Relaxed point defects in Bi4SeS5 (C2/m)

Each is one defect in a periodic cell, named by the atoms that it adds and removes. Nearby atoms may have rearranged, and its site needn't be the most stable one. Unless it was free, the lattice is the bulk crystal's, which may come from another functional.

As in place of one S atom (AsBi20S24Se5, charge -1), loosely relaxed in r2SCAN+rVV10:
50
Lattice="8.806 -6.0979 -0.2434 -2.0208 -8.1305 7.8988 -6.7853 -6.0979 -7.6554" pbc="T T T"
S -1.124 -10.141 -6.736
Bi 1.71 -10.145 -5.704
Bi -7.065 -8.066 -5.418
S 4.29 -10.207 -5.242
S -4.479 -8.059 -4.975
As 0.079 -12.196 -4.336
S 1.383 -8.224 -3.806
S -7.562 -10.081 -3.626
S -2.286 -14.258 -2.654
S -2.249 -6.141 -2.658
S -2.237 -10.118 -2.633
Bi 0.294 -14.159 -2.269
Bi 0.354 -10.294 -2.284
Bi 0.293 -6.098 -2.159
S 3.161 -14.199 -1.159
S 3.155 -10.219 -1.156
Bi 5.841 -10.184 -1.053
S 3.149 -6.09 -1.142
Bi 5.867 -6.08 -1.057
S -5.64 -12.181 -0.938
Bi -2.929 -16.232 -0.804
Bi -2.941 -12.176 -0.787
Bi -2.935 -8.131 -0.787
Se 0.015 -4.108 -0.071
Se 0.013 -16.249 0.008
Se 0.016 -12.202 0.069
Se 0.012 -8.083 0.081
Bi 2.984 -12.201 0.814
Bi 2.97 -8.115 0.808
Bi 2.969 -4.039 0.802
S 5.702 -8.148 0.893
Bi -5.853 -10.188 1.048
Bi -5.841 -14.241 1.051
S -3.132 -14.215 1.191
S -3.14 -10.188 1.18
S -3.121 -6.031 1.186
Bi -0.294 -6.09 2.135
Bi -0.263 -14.274 2.193
Bi -0.272 -10.174 2.176
S 2.261 -6.119 2.648
S 2.275 -14.247 2.674
S 2.256 -10.148 2.674
S -1.2 -8.089 3.87
S -1.002 -12.231 3.963
S 4.572 -12.162 5.001
S -4.266 -10.143 5.234
Bi 7.125 -12.17 5.476
Bi -1.721 -10.139 5.702
S 1.138 -10.183 6.711
Se -2.008 -8.132 7.839

As in place of one S atom (AsBi20S24Se5, charge +1), loosely relaxed in r2SCAN+rVV10:
50
Lattice="8.806 -6.0979 -0.2434 -2.0208 -8.1305 7.8988 -6.7853 -6.0979 -7.6554" pbc="T T T"
S -1.081 -10.025 -6.814
Bi 1.87 -10.068 -5.7
Bi -7.148 -8.206 -5.494
S -4.592 -8.122 -4.959
S -4.449 -4.063 -4.945
As -0.282 -12.373 -4.213
S 1.082 -8.164 -3.926
S -1.79 -13.659 -3.153
S -2.343 -10.008 -2.576
S -2.212 -6.184 -2.605
Bi 0.205 -10.293 -2.276
Bi 0.665 -14.247 -2.224
Bi 0.368 -6.14 -2.139
S 3.131 -10.234 -1.157
S 3.243 -14.248 -1.112
Bi 5.868 -6.161 -1.124
S 3.148 -6.1 -1.116
Bi 5.812 -10.234 -1.039
S -5.689 -12.158 -0.872
Bi -3.004 -16.339 -0.779
Bi -2.983 -12.089 -0.764
Bi -2.862 -8.062 -0.701
Se 0.002 -12.169 0.039
Se 0.028 -4.086 0.013
Se 0.018 -16.372 0.135
Se 0.049 -8.079 0.119
Bi 3.003 -8.15 0.806
Bi 2.992 -12.189 0.869
S 5.7 -8.171 0.856
Bi 2.937 -4.073 0.857
Bi -5.838 -14.266 1.044
S -3.125 -14.254 1.091
Bi -5.791 -10.167 1.119
S -3.099 -10.269 1.218
S -3.115 -5.996 1.257
Bi -0.317 -14.215 2.175
Bi -0.189 -10.222 2.215
Bi -0.211 -6.175 2.196
S 2.21 -14.23 2.705
S 2.335 -10.183 2.717
S 2.338 -6.154 2.697
S 7.579 -10.108 3.643
S -1.017 -12.221 3.985
S -0.972 -8.136 3.975
S 4.53 -12.269 4.983
S -4.288 -10.16 5.206
Bi 7.069 -12.259 5.474
Bi -1.76 -10.188 5.707
S 1.111 -10.22 6.773
Se -2.018 -8.14 7.879

As in place of one S atom (AsBi20S24Se5, charge +3), loosely relaxed in r2SCAN+rVV10:
50
Lattice="8.806 -6.0979 -0.2434 -2.0208 -8.1305 7.8988 -6.7853 -6.0979 -7.6554" pbc="T T T"
Se 2.09 -12.142 -7.776
S -1.052 -9.987 -6.757
Bi 1.881 -10.122 -5.705
Bi -6.959 -8.119 -5.233
S -4.431 -8.138 -4.864
S -4.424 -4.059 -4.887
As -1.817 -12.603 -4.59
S 0.73 -8.045 -3.967
S -1.981 -14.109 -2.872
S -2.139 -10.196 -2.689
S -2.213 -5.936 -2.613
Bi 0.661 -14.271 -2.266
Bi 0.406 -10.118 -2.313
Bi 0.441 -6.006 -2.177
S 3.28 -10.231 -1.198
S 3.213 -6.045 -1.186
S 3.194 -14.27 -1.09
Bi 5.91 -6.039 -1.036
Bi -2.917 -8.186 -0.935
Bi -2.862 -4.094 -0.883
Bi -2.982 -16.316 -0.766
S -5.63 -12.161 -0.801
Bi -2.927 -12.163 -0.736
Se 0.041 -8.159 -0.147
Se 0.12 -12.208 0.023
Se 0.082 -16.292 0.132
Se 0.064 -4.064 0.161
Bi 2.956 -8.207 0.647
Bi 2.997 -4.014 0.82
Bi 2.914 -12.217 0.916
Bi -5.78 -14.213 1.147
S -3.046 -14.223 1.116
S -3.029 -10.147 1.075
Bi -5.767 -10.18 1.156
S -3.032 -6.267 1.181
S 5.571 -7.993 1.281
Bi -0.644 -6.183 2.043
Bi -0.242 -14.211 2.144
Bi -0.238 -10.203 2.164
S 2.274 -14.166 2.741
S 2.306 -10.173 2.654
S 2.749 -6.209 2.708
S -1.474 -12.085 3.786
S -0.989 -4.125 3.869
S -0.751 -8.159 4.088
S 4.608 -12.309 5.047
S -4.272 -10.139 5.316
Bi -1.683 -10.201 5.676
Bi -1.613 -6.204 5.8
S 1.143 -10.161 6.797

As in place of one S atom (AsBi20S24Se5, atomic moments summing to 0.6 μB), relaxed in r2SCAN+rVV10:
50
Lattice="8.806 -6.0979 -0.2434 -2.0208 -8.1305 7.8988 -6.7853 -6.0979 -7.6554" pbc="T T T"
S -1.087 -9.992 -6.796
Bi 1.757 -10.214 -5.607
Bi -7.179 -8.13 -5.48
S 4.313 -10.221 -5.164
S -4.597 -8.119 -4.969
As -0.373 -12.479 -4.111
S 1.251 -8.14 -3.856
S -1.902 -13.846 -2.981
S -2.295 -10.042 -2.589
S -2.253 -6.192 -2.648
Bi 0.288 -10.354 -2.334
Bi 0.614 -14.315 -2.166
Bi 0.313 -6.093 -2.2
S 3.159 -10.244 -1.175
S 3.163 -6.073 -1.165
S 3.236 -14.264 -1.098
Bi 5.833 -10.224 -1.062
Bi 5.89 -6.122 -1.131
Bi -2.975 -16.301 -0.766
S -5.667 -12.138 -0.849
Bi -2.939 -12.095 -0.753
Bi -2.867 -8.089 -0.73
Se 0.007 -20.304 -0.002
Se 0.032 -4.065 -0.036
Se 0.023 -12.157 0.056
Se 0.045 -8.08 0.069
Se 0.009 -16.322 0.154
S 5.682 -8.174 0.839
Bi 2.984 -8.131 0.76
Bi 2.938 -4.047 0.819
Bi 3 -12.184 0.861
Bi -5.858 -14.25 1.08
S -3.124 -14.253 1.121
Bi -5.828 -10.194 1.155
S -3.117 -10.21 1.216
S -3.096 -6 1.232
Bi -0.257 -14.28 2.187
Bi -0.241 -10.187 2.157
Bi -0.197 -6.177 2.174
S 2.368 -6.137 2.649
S 2.264 -14.203 2.731
S 2.294 -10.171 2.678
S 7.562 -10.128 3.622
S -1.407 -12.168 3.831
S -0.66 -8.079 4.085
S 4.555 -12.252 4.976
S -4.254 -10.114 5.211
Bi 7.102 -12.226 5.489
Bi -1.705 -10.208 5.692
S 1.139 -10.201 6.747

As in place of one S atom (AsBi20S24Se5, charge +2, atomic moments summing to 0.7 μB), loosely relaxed in r2SCAN+rVV10:
50
Lattice="8.806 -6.0979 -0.2434 -2.0208 -8.1305 7.8988 -6.7853 -6.0979 -7.6554" pbc="T T T"
Se 2.089 -12.15 -7.77
S -1.066 -9.991 -6.732
Bi 1.818 -10.136 -5.65
Bi -6.994 -8.109 -5.186
S 4.348 -10.148 -5.105
S -4.443 -8.139 -4.854
As -1.857 -12.597 -4.587
S 0.635 -8.026 -4.002
S -1.978 -14.107 -2.883
S -2.11 -10.236 -2.689
S -2.205 -5.943 -2.609
Bi 0.51 -10.188 -2.504
Bi 0.709 -14.244 -2.363
Bi 0.452 -6.026 -2.164
S 3.27 -10.224 -1.233
S 3.219 -6.046 -1.194
S 3.208 -14.274 -1.106
Bi 5.918 -6.038 -1.028
Bi -2.892 -8.215 -0.935
Bi -2.864 -4.104 -0.884
S -5.62 -12.179 -0.8
Bi -2.958 -16.312 -0.727
Bi -2.896 -12.155 -0.744
Se 0.025 -8.121 -0.046
Se 0.077 -16.272 0.135
Se 0.113 -12.192 0.057
Se 0.066 -4.049 0.103
Bi 2.939 -8.215 0.637
Bi 2.969 -3.998 0.822
Bi 2.923 -12.227 0.893
S -3.051 -14.217 1.139
S -3.04 -10.154 1.08
Bi -5.799 -14.199 1.172
Bi -5.802 -10.19 1.153
S -3.036 -6.255 1.175
S 5.558 -7.996 1.293
Bi -0.611 -6.225 2.006
Bi -0.237 -14.203 2.093
Bi -0.233 -10.21 2.15
S 2.323 -10.17 2.632
S 2.297 -14.161 2.718
S 2.696 -6.216 2.695
S -1.402 -12.096 3.846
S -0.961 -4.136 3.941
S -0.778 -8.124 4.072
S 4.605 -12.301 5.072
S -4.269 -10.133 5.327
Bi -1.676 -10.193 5.71
Bi -1.597 -6.187 5.817
S 1.153 -10.14 6.814

One interstitial H atom (Bi20HS25Se5, charge +1), relaxed in r2SCAN+rVV10:
51
Lattice="8.806 -6.0979 -0.2434 -2.0208 -8.1305 7.8988 -6.7853 -6.0979 -7.6554" pbc="T T T"
Se 2.008 -12.184 -7.882
S -1.12 -10.159 -6.692
Bi 1.779 -10.212 -5.663
Bi -7.057 -8.095 -5.447
S 4.317 -10.183 -5.216
S -4.518 -8.149 -4.994
S 0.678 -8.146 -4.042
H -2.068 -6.069 -3.951
S 1.439 -12.215 -3.783
S -2.309 -10.271 -2.674
S -2.257 -14.231 -2.638
S -2.107 -6.082 -2.6
Bi 0.287 -14.293 -2.171
Bi 0.236 -10.153 -2.23
Bi 0.623 -6.104 -2.178
S 3.177 -6.116 -1.159
S 3.102 -14.264 -1.125
S 3.072 -10.121 -1.134
Bi 5.899 -6.018 -1.054
Bi 5.772 -9.988 -1.016
S -5.666 -12.213 -0.942
Bi -2.973 -16.28 -0.759
Bi -2.962 -12.248 -0.788
Bi -3.027 -8.287 -0.755
Se -0.002 -16.258 0.023
Se 0.005 -12.189 0.041
Se -0.005 -8.128 -0.034
Se -0.014 -4.057 -0.042
Bi 2.988 -12.211 0.779
Bi 2.945 -4.048 0.836
Bi 2.938 -8.126 0.85
S 5.654 -8.118 0.932
Bi -5.851 -14.242 0.978
S -3.127 -6.097 1.032
Bi -5.864 -10.19 1.085
S -3.174 -14.245 1.223
S -3.138 -10.144 1.179
Bi -0.281 -14.24 2.098
Bi -0.353 -6.069 2.096
Bi -0.204 -10.161 2.193
S 2.236 -14.248 2.668
S 2.301 -10.15 2.704
S 2.176 -6.082 2.667
S 7.648 -10.157 3.653
S -1.429 -8.095 3.773
S -1.137 -12.166 3.883
S 4.507 -16.194 4.987
S 4.552 -12.17 5.019
Bi 7.139 -12.248 5.404
Bi -1.75 -10.164 5.66
S 1.102 -10.177 6.714

One interstitial H atom (Bi20HS25Se5, charge -1), relaxed in r2SCAN+rVV10:
51
Lattice="8.806 -6.0979 -0.2434 -2.0208 -8.1305 7.8988 -6.7853 -6.0979 -7.6554" pbc="T T T"
S -1.156 -10.242 -6.835
Bi 1.724 -10.281 -5.8
Bi -7.163 -8.081 -5.587
S -4.581 -8.166 -5.107
S -4.524 -4.108 -5.052
S 0.706 -8.246 -3.996
S 1.299 -12.215 -3.872
S -2.23 -14.153 -2.635
S -2.309 -10.175 -2.572
S -2.34 -6.232 -2.609
Bi 0.257 -6.241 -2.168
Bi 0.362 -14.166 -2.117
Bi 0.266 -10.175 -2.14
S 3.073 -6.207 -1.181
S 3.172 -14.23 -1.149
S 3.075 -10.226 -1.094
Bi 5.784 -5.995 -1.105
S -5.63 -12.247 -1.029
Bi 5.792 -10.311 -1.042
Bi -2.92 -16.208 -0.874
Bi -2.979 -12.234 -0.717
Bi -2.955 -8.198 -0.712
Se -0.007 -3.99 -0.135
Se -0.015 -16.285 -0.043
Se 0.013 -12.316 0.096
Se 0 -8.243 0.078
Bi 2.87 -4.077 0.73
Bi 2.943 -8.158 0.813
S 5.673 -8.086 0.793
Bi 2.88 -12.205 0.916
Bi -5.869 -14.227 0.982
Bi -5.881 -10.192 0.975
S -3.196 -14.254 1.221
S -3.143 -5.988 1.167
S -3.212 -10.204 1.311
Bi -0.271 -5.946 2.095
Bi -0.305 -14.399 2.205
Bi -0.374 -10.325 2.427
S 2.279 -6.022 2.62
S 2.287 -14.371 2.667
S 2.222 -10.203 2.748
S 7.745 -10.076 3.61
H -4.131 -10.183 3.754
S -1.3 -7.806 3.813
S -0.811 -12.544 3.974
S 4.449 -12.091 4.931
S -4.021 -10.223 5.106
Bi 7.03 -12.071 5.362
Bi -1.295 -9.986 5.375
S 1.183 -10.154 6.63
Se 6.76 -14.161 7.545

One interstitial H atom (Bi20HS25Se5, atomic moments summing to 0.6 μB), relaxed in r2SCAN+rVV10:
51
Lattice="8.806 -6.0979 -0.2434 -2.0208 -8.1305 7.8988 -6.7853 -6.0979 -7.6554" pbc="T T T"
S -1.028 -9.956 -6.982
Bi 1.88 -10.034 -5.585
Bi -7.034 -8.103 -5.481
S 4.39 -10.049 -5.12
S -4.415 -8.265 -5.074
S 0.493 -8.213 -4.132
S 0.882 -16.061 -3.925
S 1.608 -12.237 -3.903
Bi -1.265 -10.999 -3.674
S -1.886 -13.471 -2.815
S -3.394 -10.012 -2.516
S -2.216 -6.174 -2.525
Bi 0.412 -6.375 -2.191
Bi 0.656 -14.041 -2.118
H -0.413 -10.681 -2.084
S 3.242 -6.245 -1.282
Bi 5.926 -6.146 -1.182
S 3.212 -10.249 -1.065
S 3.282 -14.048 -0.969
Bi 5.864 -10.202 -0.978
Bi -2.92 -16.243 -0.909
S -5.573 -12.211 -0.794
Bi -2.962 -11.955 -0.576
Bi -2.864 -8.068 -0.628
Se 0.101 -4.05 -0.101
Se 0.05 -16.165 0.012
Se 0.133 -8.127 0.115
Se -8.725 -14.161 0.215
Se 0.176 -12.095 0.223
Bi 2.958 -4.04 0.622
Bi 3.077 -8.123 0.765
S 5.788 -7.984 0.925
Bi 2.975 -16.156 0.994
Bi -5.803 -14.213 1.036
Bi 3.034 -12.104 1.008
S -3.093 -14.162 1.089
S -2.986 -6.003 1.286
S -3.131 -10.099 1.464
Bi -0.321 -14.154 2.176
Bi -0.159 -6.144 2.17
Bi -0.156 -10.19 2.316
S 2.458 -6.032 2.53
S 2.239 -14.264 2.815
S 2.358 -10.014 2.809
S -0.674 -12.214 4.139
S -0.596 -7.934 4.089
S 4.62 -12.182 4.899
S -4.226 -10.195 5.208
Bi 7.15 -12.124 5.458
Bi -1.695 -10.214 5.756
S 1.181 -10.008 6.683

One interstitial C atom (Bi20CS25Se5, charge +2), loosely relaxed in r2SCAN+rVV10:
51
Lattice="8.806 -6.0979 -0.2434 -2.0208 -8.1305 7.8988 -6.7853 -6.0979 -7.6554" pbc="T T T"
S -1.141 -10.327 -6.937
Bi 1.678 -10.225 -5.639
Bi -7.117 -8.18 -5.626
S 4.239 -10.26 -5.176
S -4.608 -8.167 -5.011
S 0.614 -12.203 -4.034
S 1.505 -8.402 -3.679
S -2.295 -6.395 -2.761
S -2.189 -14.112 -2.519
S -2.303 -10.235 -2.513
Bi 0.39 -6.181 -2.445
Bi 0.534 -14.232 -2.161
Bi 0.266 -10.382 -2.058
S 3.064 -5.999 -1.266
Bi 5.764 -5.898 -1.278
S 3.111 -10.33 -1.089
Bi 5.804 -10.279 -1.092
S 3.206 -14.258 -1.036
Bi -2.849 -16.203 -0.87
Bi -2.858 -8.067 -0.879
S -5.582 -12.164 -0.82
Bi -2.897 -12.337 -0.681
Se 0.013 -4.015 -0.121
Se -0.032 -16.306 0.019
Se 0.055 -8.057 0.052
Se 0.061 -12.241 0.2
S 5.708 -8.114 0.598
Bi 3.037 -8.102 0.676
Bi 2.893 -4.076 0.776
Bi 2.987 -12.209 0.935
Bi 2.77 -16.226 0.982
Bi -5.85 -14.201 1.092
S -3.033 -5.925 1.09
S -3.184 -14.36 1.286
S -3.291 -10.245 1.778
Bi -0.042 -9.969 2.116
Bi -0.154 -6.068 2.156
Bi -0.394 -14.415 2.524
S 2.392 -6.08 2.603
S 2.443 -10.029 2.679
S 2.198 -14.252 2.847
C -3.123 -10.746 3.418
S 7.444 -10.006 3.569
S -1.775 -11.787 3.756
S -0.924 -8.031 3.92
S -4.12 -10.26 4.686
S 4.613 -12.031 4.898
Bi 7.185 -12.049 5.475
Bi -1.329 -9.951 5.873
S 1.15 -10.148 6.644
Se 6.735 -14.136 7.575

One interstitial C atom (Bi20CS25Se5, charge +4), loosely relaxed in r2SCAN+rVV10:
51
Lattice="8.806 -6.0979 -0.2434 -2.0208 -8.1305 7.8988 -6.7853 -6.0979 -7.6554" pbc="T T T"
S -1.097 -10.127 -6.842
Bi 1.383 -10.162 -5.726
Bi -7.157 -8.145 -5.499
S -4.563 -8.128 -5.001
S 4.153 -9.729 -4.737
S 0.246 -8.125 -4.204
S 1.396 -12.156 -3.895
S -7.363 -10.191 -3.589
S -2.164 -14.225 -2.812
S -2.233 -10.198 -2.746
S -2.208 -6.025 -2.7
Bi 0.358 -14.235 -2.251
Bi 0.272 -10.226 -2.151
Bi 0.317 -6.162 -2.199
S 3.168 -6.007 -1.16
Bi -2.805 -16.221 -1.085
S 3.163 -14.233 -1.149
S 3.185 -10.412 -1.05
Bi 5.786 -6.044 -1.065
Bi 5.88 -10.259 -1.036
S -5.628 -12.175 -0.939
Bi -2.915 -12.16 -0.897
Bi -2.897 -8.142 -0.92
Se 0.029 -8.082 -0.119
Se 0.075 -4.053 -0.05
Se -0.059 -16.182 -0.02
Se 0.06 -12.186 -0.017
Se 0.042 -20.256 0.065
Bi -5.712 -10.176 0.769
Bi 3.014 -8.11 0.797
Bi 3.08 -12.135 0.892
S 5.694 -8.051 0.873
Bi 2.92 -4.168 0.948
S -3.15 -14.21 1.045
S -3.066 -10.155 1.048
S -3.055 -6.09 1.118
Bi -5.913 -14.293 1.159
Bi -0.735 -14.418 2.104
Bi -0.183 -10.231 2.168
Bi -0.306 -6.082 2.203
S 2.36 -10.071 2.66
S 2.305 -6.149 2.672
S 2.029 -14.817 3.197
C 2.654 -16.318 3.704
S -1.327 -8.099 3.816
S -0.334 -12.037 4.105
S 4.01 -16.281 4.763
S 4.592 -12.142 4.885
Bi 7.121 -12.292 5.408
Bi -1.286 -10.208 5.716
S 1.068 -9.936 6.82

One interstitial C atom (Bi20CS25Se5), loosely relaxed in r2SCAN+rVV10:
51
Lattice="8.806 -6.0979 -0.2434 -2.0208 -8.1305 7.8988 -6.7853 -6.0979 -7.6554" pbc="T T T"
S -1.214 -10.352 -6.958
Bi 1.593 -10.306 -5.8
Bi -7.169 -8.132 -5.602
S 4.116 -10.283 -5.159
S -4.593 -8.198 -5.109
S 0.972 -16.155 -3.994
S 1.079 -12.215 -3.855
S 0.642 -8.271 -3.926
S -2.174 -14.086 -2.564
S -2.366 -6.278 -2.612
S -2.349 -10.185 -2.506
Bi 0.249 -10.206 -2.092
Bi 0.33 -6.293 -2.098
Bi 0.502 -14.164 -2.032
S 3.041 -6.206 -1.209
Bi 5.757 -6.026 -1.174
Bi 5.746 -10.218 -1.095
S 3.052 -10.302 -0.998
Bi -2.919 -16.23 -0.947
S 3.224 -14.235 -0.948
S -5.583 -12.196 -0.9
Bi -2.919 -8.082 -0.811
Bi -2.964 -12.32 -0.729
Se -0.045 -3.959 -0.138
Se -0.149 -16.295 0.02
Se 0.094 -12.346 0.17
Se 0.006 -8.3 0.244
Bi 2.795 -4.065 0.687
S 5.667 -8.091 0.768
Bi 2.931 -8.147 0.891
Bi -5.928 -14.242 0.958
Bi 2.964 -12.203 0.996
S -3.058 -5.815 1.075
Bi 2.744 -16.303 1.156
S -3.256 -14.343 1.201
S -2.716 -10.176 1.571
Bi -0.24 -5.931 2.105
Bi -0.498 -14.372 2.208
Bi 0.008 -10.397 2.582
C -3.996 -10.226 2.639
S 2.333 -5.978 2.619
S 2.062 -14.332 2.85
S 2.6 -10.079 2.864
S -1.351 -7.724 3.783
S -1.125 -12.566 4.011
S -3.984 -10.22 4.277
S 4.522 -12.14 4.918
Bi -1.302 -9.951 5.312
Bi 7.095 -12.066 5.407
S 1.104 -10.074 6.588
Se 6.721 -14.14 7.587

One interstitial C atom (Bi20CS25Se5, charge +1, atomic moments summing to 0.6 μB), loosely relaxed in r2SCAN+rVV10:
51
Lattice="8.806 -6.0979 -0.2434 -2.0208 -8.1305 7.8988 -6.7853 -6.0979 -7.6554" pbc="T T T"
S -1.082 -10.153 -6.808
Bi 1.483 -10.187 -5.764
Bi -7.145 -8.026 -5.542
S -4.516 -8.121 -5.112
S 0.464 -8.202 -4.031
S 1.456 -12.137 -3.902
S -2.198 -14.175 -2.711
S -2.241 -10.185 -2.607
S -2.247 -6.096 -2.592
Bi 0.364 -14.128 -2.144
Bi 0.286 -10.193 -2.065
Bi 0.322 -6.191 -2.104
S 3.223 -14.171 -1.2
S -5.591 -12.239 -1.095
S 3.159 -6.183 -1.128
Bi 5.816 -6.058 -1.068
Bi -2.878 -16.194 -0.992
S 3.173 -10.315 -0.985
Bi 5.903 -10.25 -1
Bi -2.906 -12.199 -0.774
Bi -2.873 -8.151 -0.747
Se -0.068 -16.256 -0.131
Se 0.061 -4.003 -0.065
Se 0.032 -20.2 -0.012
Se 0.06 -8.211 0.04
Se 0.054 -12.306 0.054
Bi -5.79 -10.208 0.666
Bi 2.908 -4.096 0.827
Bi 3.025 -12.118 0.909
Bi 3 -8.099 0.9
S 5.707 -8.042 0.92
Bi -5.852 -14.277 0.984
S -3.137 -14.273 1.154
S -3.183 -10.19 1.191
S -3.085 -6.036 1.203
Bi -0.256 -5.936 2.14
Bi -0.544 -14.487 2.21
Bi -0.247 -10.386 2.501
S 2.356 -5.988 2.668
S 2.334 -10.169 2.782
S 2.333 -17.865 2.889
S 2.279 -14.823 2.933
C 2.806 -16.342 3.57
S -1.438 -7.855 3.774
S -0.973 -4.01 3.87
S -0.526 -12.588 3.976
S 4.013 -16.321 4.794
S 4.425 -12.146 4.917
Bi 6.993 -12.097 5.33
Bi -1.323 -9.927 5.36
S 1.033 -9.941 6.646

One interstitial C atom (Bi20CS25Se5, charge +3, atomic moments summing to 0.7 μB), loosely relaxed in r2SCAN+rVV10:
51
Lattice="8.806 -6.0979 -0.2434 -2.0208 -8.1305 7.8988 -6.7853 -6.0979 -7.6554" pbc="T T T"
S -1.103 -10.166 -6.863
Bi 1.394 -10.169 -5.732
Bi -7.145 -8.115 -5.493
S -4.527 -8.127 -5.034
S 4.088 -9.713 -4.684
S 0.348 -8.194 -4.203
S 1.413 -12.199 -3.932
S -7.367 -10.176 -3.639
S -2.172 -14.22 -2.792
S -2.241 -10.19 -2.715
S -2.225 -6.048 -2.696
Bi 0.354 -14.186 -2.206
Bi 0.328 -6.082 -2.208
Bi 0.278 -10.191 -2.134
S 3.179 -14.246 -1.162
S 3.161 -6.076 -1.159
Bi 5.808 -6.059 -1.09
Bi -2.794 -16.217 -1.05
S -5.625 -12.165 -0.966
S 3.179 -10.408 -1.044
Bi 5.881 -10.262 -1.04
Bi -2.908 -12.177 -0.869
Bi -2.872 -8.138 -0.898
Se -0.045 -16.24 -0.078
Se 0.046 -8.129 -0.122
Se 0.062 -4.07 -0.089
Se 0.048 -12.211 -0.039
Bi -5.739 -10.178 0.741
Bi 3.01 -8.108 0.812
Bi 3.053 -12.115 0.909
S 5.693 -8.059 0.876
Bi 2.919 -4.157 0.895
S -3.149 -14.239 1.075
S -3.091 -10.173 1.068
S -3.065 -6.069 1.138
Bi -5.875 -14.265 1.168
Bi -0.677 -14.368 2.246
Bi -0.268 -10.203 2.204
Bi -0.289 -6.04 2.223
S 2.3 -10.102 2.676
S 2.329 -6.11 2.657
S 2.047 -14.791 3.219
C 2.644 -16.311 3.717
S -1.183 -8.108 3.841
S -0.523 -12.185 4.02
S 4.036 -16.3 4.734
S 4.549 -12.147 4.878
Bi 7.082 -12.19 5.431
Bi -1.265 -10.098 5.728
S 1.092 -9.91 6.812
Se -1.986 -8.118 7.844

One interstitial Cl atom (Bi20ClS25Se5, charge -1), relaxed in r2SCAN+rVV10:
51
Lattice="8.806 -6.0979 -0.2434 -2.0208 -8.1305 7.8988 -6.7853 -6.0979 -7.6554" pbc="T T T"
S -1.22 -9.896 -6.62
Bi 1.668 -9.983 -5.717
Bi -7.116 -8.101 -5.43
S -4.604 -8.087 -4.973
S 0.692 -12.195 -4.123
S 1.435 -8.046 -3.825
S -7.505 -10.191 -3.616
S -2.284 -14.2 -2.712
S -2.273 -10.112 -2.682
S -2.487 -6.241 -2.633
Bi 0.036 -6.006 -2.273
Bi 0.211 -14.149 -2.215
Bi 0.246 -10.136 -2.138
S 3.126 -14.135 -1.266
S 3.103 -10.205 -1.245
S 3.162 -5.959 -1.215
S -5.665 -12.363 -1.033
Bi 5.746 -10.101 -1.017
Bi 5.8 -5.987 -0.913
Bi -3.045 -16.21 -0.803
Bi -3.001 -12.202 -0.776
Bi -2.99 -8.163 -0.791
Se -0.031 -8.033 -0.168
Se -0.091 -16.265 -0.056
Se -0.016 -12.156 -0.08
Se -0.07 -4.102 -0.053
Bi 3.003 -12.192 0.693
Bi 2.891 -8.052 0.692
Bi 2.911 -3.985 0.745
Bi -5.86 -10.196 0.9
Bi -5.822 -14.212 1.026
S 5.578 -8.201 0.968
S -3.095 -14.219 1.131
S -3.218 -10.221 1.152
S -3.163 -6.036 1.16
Bi -0.345 -6.053 2.198
Bi -0.065 -10.308 2.446
S 2.54 -14.362 2.537
Bi 0.004 -14.056 2.474
S 2.2 -18.203 2.585
S 2.457 -9.962 2.575
S 2.202 -6.117 2.604
Cl -2.754 -12.09 3.765
S -1.267 -8.224 3.838
S 0.503 -12.163 4.208
S 4.509 -12.228 5.048
S 4.25 -16.01 5.14
Bi 7.053 -12.201 5.538
Bi -1.987 -10.132 5.628
S 1.005 -10.095 6.734
Se -2 -8.165 7.85

One interstitial Cl atom (Bi20ClS25Se5, charge +1), loosely relaxed in r2SCAN+rVV10:
51
Lattice="8.806 -6.0979 -0.2434 -2.0208 -8.1305 7.8988 -6.7853 -6.0979 -7.6554" pbc="T T T"
Se -6.656 -6.088 -7.545
S -0.968 -10.172 -6.581
Bi 1.623 -9.947 -5.812
Bi -7.088 -8.31 -5.605
S -4.57 -8.09 -4.922
S 0.148 -12.658 -4.419
S 1.467 -7.933 -3.965
S 1.828 -11.671 -3.697
S -2.057 -10.195 -2.855
S -2.115 -6.071 -2.872
S -2.389 -14.408 -2.696
Bi 0.151 -14.314 -2.314
Bi 0.403 -5.983 -2.303
Bi 0.427 -9.939 -2.146
S 3.197 -14.234 -1.374
S 3.271 -9.991 -1.291
Bi -2.89 -8.086 -1.085
S 3.27 -5.951 -1.11
Bi 5.975 -6.072 -1.005
S -5.624 -12.218 -0.884
Bi -2.904 -12.166 -0.937
Bi -2.867 -4.049 -0.923
Bi -2.879 -16.251 -0.75
Se 0.075 -12.099 -0.228
Se 0.062 -7.96 -0.082
Se 0.113 -16.206 -0.042
Se 0.148 -4.14 -0.028
Bi 3.021 -12.127 0.615
Bi 3.024 -8.077 0.744
Bi -5.688 -9.985 0.813
S 5.719 -8.276 0.846
S -3.017 -10.072 0.923
S -3.072 -6.127 0.959
Bi 3.042 -4.082 0.994
Bi -5.709 -14.278 1.084
S -2.962 -14.148 1.083
Bi -0.122 -14.092 2.072
Bi -0.251 -10.083 2.086
Bi -0.307 -6.143 2.162
S 2.433 -14.068 2.499
S 2.297 -10.206 2.519
Cl 2.364 -18.062 2.671
S 2.269 -6.089 2.683
S -1.338 -12.051 3.698
S -0.947 -4.154 3.957
S -0.497 -8.184 4.086
S 4.614 -12.225 5.055
S -4.126 -10.014 5.214
Bi 7.169 -12.245 5.522
Bi -1.602 -10.152 5.677
S 1.216 -10.107 6.89
